Relaxed structures from a DFT study of the reaction SiH3CH3(g) → SiH2CH3* + H* (dissociative adsorption; SiH2CH3 goes to the As atom and H to the Si atom) at the two atoms of one dimer (bare Si and bare As) on clean Si(001)-2×1

They can include metastable forms and reference structures, such as a clean host or a free molecule. Learned potentials proposed many of the starting structures, and made any amorphous part.

A slab (AsCH38Si112, net moment 1 μB), relaxed in r2SCAN+rVV10 with the first 64 atoms held:
152
Lattice="15.3748 0 0 0 15.3748 0 0 0 27.5" pbc="T T F"
H 1.922 0.789 6
H 5.766 0.789 6
H 9.609 0.789 6
H 13.453 0.789 6
H 1.922 3.055 6
H 5.766 3.055 6
H 9.609 3.055 6
H 13.453 3.055 6
H 1.922 4.633 6
H 5.766 4.633 6
H 9.609 4.633 6
H 13.453 4.633 6
H 1.922 6.899 6
H 5.766 6.899 6
H 9.609 6.899 6
H 13.453 6.899 6
H 1.922 8.476 6
H 5.766 8.476 6
H 9.609 8.476 6
H 13.453 8.476 6
H 1.922 10.742 6
H 5.766 10.742 6
H 9.609 10.742 6
H 13.453 10.742 6
H 1.922 12.32 6
H 5.766 12.32 6
H 9.609 12.32 6
H 13.453 12.32 6
H 1.922 14.586 6
H 5.766 14.586 6
H 9.609 14.586 6
H 13.453 14.586 6
Si 1.922 1.922 6.968
Si 5.766 1.922 6.968
Si 9.609 1.922 6.968
Si 13.453 1.922 6.968
Si 1.922 5.766 6.968
Si 5.766 5.766 6.968
Si 9.609 5.766 6.968
Si 13.453 5.766 6.968
Si 1.922 9.609 6.968
Si 5.766 9.609 6.968
Si 9.609 9.609 6.968
Si 13.453 9.609 6.968
Si 1.922 13.453 6.968
Si 5.766 13.453 6.968
Si 9.609 13.453 6.968
Si 13.453 13.453 6.968
Si 0 1.922 8.327
Si 3.844 1.922 8.327
Si 7.687 1.922 8.327
Si 11.531 1.922 8.327
Si 0 5.766 8.327
Si 3.844 5.766 8.327
Si 7.687 5.766 8.327
Si 11.531 5.766 8.327
Si 0 9.609 8.327
Si 3.844 9.609 8.327
Si 7.687 9.609 8.327
Si 11.531 9.609 8.327
Si 0 13.453 8.327
Si 3.844 13.453 8.327
Si 7.687 13.453 8.327
Si 11.531 13.453 8.327
Si 3.862 0 9.689
Si 7.633 0 9.69
Si 11.547 0 9.692
Si 15.319 0 9.686
Si 3.892 3.842 9.681
Si 7.666 3.842 9.683
Si 11.586 3.844 9.688
Si 15.35 3.845 9.688
Si 3.854 7.687 9.681
Si 7.629 7.687 9.671
Si 11.573 7.687 9.669
Si 15.325 7.688 9.681
Si 3.892 11.533 9.68
Si 7.665 11.533 9.682
Si 11.588 11.53 9.686
Si 15.351 11.53 9.689
Si 1.941 3.84 10.948
Si 9.626 3.83 10.95
Si 9.599 7.683 10.899
Si 1.943 11.534 10.949
Si 9.627 11.543 10.946
Si 1.897 0.001 10.954
Si 9.583 -0.001 10.965
Si 1.898 7.688 10.955
Si 5.743 0.002 11.147
Si 13.43 0 11.144
Si 5.785 3.829 11.13
Si 5.742 7.686 11.121
Si 13.442 7.689 11.137
Si 5.783 11.547 11.128
Si 13.472 3.847 11.151
Si 13.472 11.529 11.152
Si 9.645 5.778 12.223
Si 9.651 9.593 12.214
Si 1.927 1.923 12.277
Si 9.618 1.921 12.299
Si 1.916 5.761 12.269
Si 1.919 9.613 12.272
Si 1.929 13.452 12.276
Si 9.62 13.451 12.298
Si 5.726 5.764 12.515
Si 5.722 9.611 12.509
Si 5.765 1.923 12.56
Si 13.465 1.921 12.554
Si 13.453 5.779 12.556
Si 13.454 9.599 12.557
Si 5.763 13.455 12.555
Si 13.463 13.453 12.555
Si 7.785 5.728 13.708
Si 7.787 9.641 13.686
Si 0.115 1.818 13.807
Si 7.792 1.807 13.82
Si 3.738 2.03 13.807
Si 11.445 2.025 13.813
Si 3.725 5.652 13.802
Si 11.393 5.732 13.768
Si 0.108 5.866 13.806
Si 0.11 9.512 13.805
Si 11.392 9.646 13.768
Si 3.728 9.724 13.807
Si 11.444 13.346 13.817
Si 3.74 13.352 13.807
Si 0.116 13.561 13.804
Si 7.788 13.569 13.815
Si 2.865 0.003 14.537
Si 0.99 3.842 14.541
Si 2.861 7.688 14.518
Si 0.988 11.537 14.54
Si 8.74 11.583 14.541
Si 10.573 -0.001 14.572
Si 8.746 3.79 14.558
Si 8.652 7.688 14.64
Si 10.964 3.891 15.224
Si 0.646 7.689 15.247
As 10.981 7.691 15.169
Si 10.95 11.481 15.229
Si 0.642 0 15.258
Si 3.217 3.843 15.27
Si 3.215 11.54 15.27
Si 8.338 15.372 15.26
H 5.769 7.255 15.969
H 8.113 7.73 16.318
H 6.227 10.212 16.449
Si 6.689 7.846 16.967
C 6.371 9.623 17.357
H 5.451 9.698 17.944
H 7.185 10.059 17.937
H 6.865 6.964 18.142

A slab (AsCH38Si112, net moment 1 μB), relaxed in r2SCAN+rVV10 with the first 64 atoms held:
152
Lattice="15.3748 0 0 0 15.3748 0 0 0 27.5" pbc="T T F"
H 1.922 0.789 6
H 5.766 0.789 6
H 9.609 0.789 6
H 13.453 0.789 6
H 1.922 3.055 6
H 5.766 3.055 6
H 9.609 3.055 6
H 13.453 3.055 6
H 1.922 4.633 6
H 5.766 4.633 6
H 9.609 4.633 6
H 13.453 4.633 6
H 1.922 6.899 6
H 5.766 6.899 6
H 9.609 6.899 6
H 13.453 6.899 6
H 1.922 8.476 6
H 5.766 8.476 6
H 9.609 8.476 6
H 13.453 8.476 6
H 1.922 10.742 6
H 5.766 10.742 6
H 9.609 10.742 6
H 13.453 10.742 6
H 1.922 12.32 6
H 5.766 12.32 6
H 9.609 12.32 6
H 13.453 12.32 6
H 1.922 14.586 6
H 5.766 14.586 6
H 9.609 14.586 6
H 13.453 14.586 6
Si 1.922 1.922 6.968
Si 5.766 1.922 6.968
Si 9.609 1.922 6.968
Si 13.453 1.922 6.968
Si 1.922 5.766 6.968
Si 5.766 5.766 6.968
Si 9.609 5.766 6.968
Si 13.453 5.766 6.968
Si 1.922 9.609 6.968
Si 5.766 9.609 6.968
Si 9.609 9.609 6.968
Si 13.453 9.609 6.968
Si 1.922 13.453 6.968
Si 5.766 13.453 6.968
Si 9.609 13.453 6.968
Si 13.453 13.453 6.968
Si 0 1.922 8.327
Si 3.844 1.922 8.327
Si 7.687 1.922 8.327
Si 11.531 1.922 8.327
Si 0 5.766 8.327
Si 3.844 5.766 8.327
Si 7.687 5.766 8.327
Si 11.531 5.766 8.327
Si 0 9.609 8.327
Si 3.844 9.609 8.327
Si 7.687 9.609 8.327
Si 11.531 9.609 8.327
Si 0 13.453 8.327
Si 3.844 13.453 8.327
Si 7.687 13.453 8.327
Si 11.531 13.453 8.327
Si 3.861 0 9.692
Si 7.632 0 9.691
Si 11.546 0 9.692
Si 15.319 0 9.685
Si 3.892 3.842 9.681
Si 7.665 3.842 9.683
Si 11.587 3.844 9.686
Si 15.352 3.846 9.687
Si 3.855 7.687 9.681
Si 7.629 7.687 9.671
Si 11.573 7.688 9.668
Si 15.326 7.687 9.68
Si 3.892 11.533 9.682
Si 7.665 11.533 9.683
Si 11.587 11.53 9.687
Si 15.351 11.529 9.688
Si 1.942 3.842 10.95
Si 9.627 3.831 10.946
Si 9.599 7.69 10.899
Si 1.941 11.535 10.949
Si 9.627 11.543 10.948
Si 1.895 0.001 10.955
Si 9.582 0 10.965
Si 1.898 7.687 10.954
Si 5.743 0 11.15
Si 13.43 -0.001 11.141
Si 5.785 3.827 11.131
Si 13.473 3.847 11.148
Si 5.743 7.688 11.123
Si 13.443 7.689 11.134
Si 5.785 11.546 11.131
Si 13.472 11.527 11.15
Si 9.651 5.78 12.215
Si 9.645 9.596 12.222
Si 1.922 1.924 12.278
Si 9.618 1.924 12.298
Si 1.918 5.762 12.273
Si 1.915 9.613 12.269
Si 1.924 13.452 12.278
Si 9.619 13.452 12.298
Si 13.465 1.92 12.549
Si 5.726 5.762 12.514
Si 5.726 9.611 12.516
Si 5.764 1.922 12.562
Si 13.455 5.778 12.551
Si 13.453 9.596 12.556
Si 5.764 13.453 12.561
Si 13.464 13.453 12.55
Si 7.792 5.728 13.694
Si 7.786 9.646 13.708
Si 0.109 1.817 13.809
Si 7.793 1.808 13.823
Si 3.735 2.025 13.806
Si 11.447 2.023 13.807
Si 3.727 5.65 13.81
Si 11.396 5.73 13.762
Si 0.107 5.866 13.806
Si 0.107 9.509 13.805
Si 11.393 9.641 13.767
Si 3.723 9.722 13.802
Si 3.736 13.347 13.807
Si 11.447 13.344 13.811
Si 0.111 13.559 13.808
Si 7.793 13.566 13.821
Si 2.859 -0.001 14.534
Si 0.98 3.841 14.544
Si 2.859 7.687 14.518
Si 0.984 11.534 14.541
Si 8.755 3.791 14.552
Si 8.653 7.686 14.64
Si 8.752 11.584 14.555
Si 10.581 15.371 14.567
Si 10.974 3.89 15.221
Si 0.644 7.688 15.248
As 10.983 7.682 15.167
Si 10.969 11.482 15.227
Si 0.638 -0.001 15.261
Si 8.35 -0.001 15.258
Si 3.209 3.836 15.271
Si 3.212 11.533 15.268
H 5.773 8.121 15.977
H 8.117 7.646 16.319
H 6.241 5.169 16.494
Si 6.697 7.543 16.978
C 6.374 5.773 17.394
H 7.18 5.347 17.993
H 5.446 5.709 17.969
H 6.886 8.442 18.138

A slab (AsCH38Si112, net moment 1 μB), relaxed in r2SCAN+rVV10 with the first 64 atoms held:
152
Lattice="15.3748 0 0 0 15.3748 0 0 0 27.5" pbc="T T F"
H 1.922 0.789 6
H 5.766 0.789 6
H 9.609 0.789 6
H 13.453 0.789 6
H 1.922 3.055 6
H 5.766 3.055 6
H 9.609 3.055 6
H 13.453 3.055 6
H 1.922 4.633 6
H 5.766 4.633 6
H 9.609 4.633 6
H 13.453 4.633 6
H 1.922 6.899 6
H 5.766 6.899 6
H 9.609 6.899 6
H 13.453 6.899 6
H 1.922 8.476 6
H 5.766 8.476 6
H 9.609 8.476 6
H 13.453 8.476 6
H 1.922 10.742 6
H 5.766 10.742 6
H 9.609 10.742 6
H 13.453 10.742 6
H 1.922 12.32 6
H 5.766 12.32 6
H 9.609 12.32 6
H 13.453 12.32 6
H 1.922 14.586 6
H 5.766 14.586 6
H 9.609 14.586 6
H 13.453 14.586 6
Si 1.922 1.922 6.968
Si 5.766 1.922 6.968
Si 9.609 1.922 6.968
Si 13.453 1.922 6.968
Si 1.922 5.766 6.968
Si 5.766 5.766 6.968
Si 9.609 5.766 6.968
Si 13.453 5.766 6.968
Si 1.922 9.609 6.968
Si 5.766 9.609 6.968
Si 9.609 9.609 6.968
Si 13.453 9.609 6.968
Si 1.922 13.453 6.968
Si 5.766 13.453 6.968
Si 9.609 13.453 6.968
Si 13.453 13.453 6.968
Si 0 1.922 8.327
Si 3.844 1.922 8.327
Si 7.687 1.922 8.327
Si 11.531 1.922 8.327
Si 0 5.766 8.327
Si 3.844 5.766 8.327
Si 7.687 5.766 8.327
Si 11.531 5.766 8.327
Si 0 9.609 8.327
Si 3.844 9.609 8.327
Si 7.687 9.609 8.327
Si 11.531 9.609 8.327
Si 0 13.453 8.327
Si 3.844 13.453 8.327
Si 7.687 13.453 8.327
Si 11.531 13.453 8.327
Si 3.864 0 9.688
Si 7.63 0.001 9.685
Si 11.55 -0.001 9.684
Si 15.312 0 9.681
Si 3.904 3.843 9.68
Si 7.672 3.841 9.682
Si 11.591 3.844 9.683
Si 15.352 3.845 9.688
Si 3.858 7.687 9.686
Si 7.628 7.687 9.677
Si 11.555 7.688 9.68
Si 15.311 7.687 9.68
Si 3.905 11.532 9.681
Si 7.672 11.533 9.686
Si 11.587 11.53 9.687
Si 15.35 11.53 9.688
Si 1.892 0 10.94
Si 1.95 3.844 10.938
Si 9.636 3.839 10.944
Si 1.888 7.688 10.943
Si 9.584 7.683 10.928
Si 1.949 11.532 10.938
Si 9.586 15.373 10.946
Si 9.633 11.529 10.955
Si 5.744 0.001 11.146
Si 13.426 0.002 11.141
Si 5.793 3.838 11.133
Si 13.474 3.851 11.148
Si 5.743 7.687 11.134
Si 13.43 7.686 11.141
Si 5.793 11.538 11.137
Si 13.472 11.524 11.151
Si 9.64 5.77 12.244
Si 1.924 1.923 12.266
Si 9.62 1.917 12.268
Si 1.917 5.763 12.268
Si 1.919 9.613 12.268
Si 9.635 9.593 12.253
Si 1.923 13.453 12.266
Si 9.611 13.455 12.279
Si 13.449 1.924 12.549
Si 5.757 5.763 12.534
Si 5.753 9.611 12.536
Si 13.454 13.455 12.548
Si 5.775 1.925 12.555
Si 13.43 5.774 12.561
Si 13.437 9.598 12.563
Si 5.772 13.454 12.557
Si 7.813 5.784 13.736
Si 0.106 1.816 13.8
Si 7.822 1.823 13.783
Si 3.742 2.031 13.801
Si 11.43 2.056 13.812
Si 3.737 5.657 13.799
Si 11.381 5.73 13.786
Si 0.096 5.87 13.801
Si 0.099 9.503 13.802
Si 7.797 9.581 13.761
Si 11.386 9.618 13.788
Si 3.734 9.723 13.803
Si 3.739 13.347 13.802
Si 11.432 13.356 13.807
Si 0.107 13.561 13.801
Si 7.798 13.576 13.82
Si 2.853 0.003 14.533
Si 10.552 0.021 14.541
Si 0.987 3.845 14.539
Si 2.859 7.689 14.532
Si 0.987 11.53 14.537
Si 8.723 11.567 14.543
Si 8.66 3.82 14.695
Si 8.56 7.679 14.91
Si 0.638 7.686 15.248
As 10.97 7.677 15.184
Si 10.937 11.492 15.2
Si 0.63 0.001 15.26
Si 8.325 0.023 15.255
Si 3.217 3.844 15.261
Si 10.971 3.894 15.27
Si 3.214 11.535 15.266
H 7.745 3.738 16.198
H 8.804 5.441 17.558
Si 8.055 4.172 17.666
H 9.909 2.613 18.052
H 6.677 4.404 18.163
H 8.35 1.863 18.45
C 8.933 2.782 18.508
H 9.083 3.034 19.561
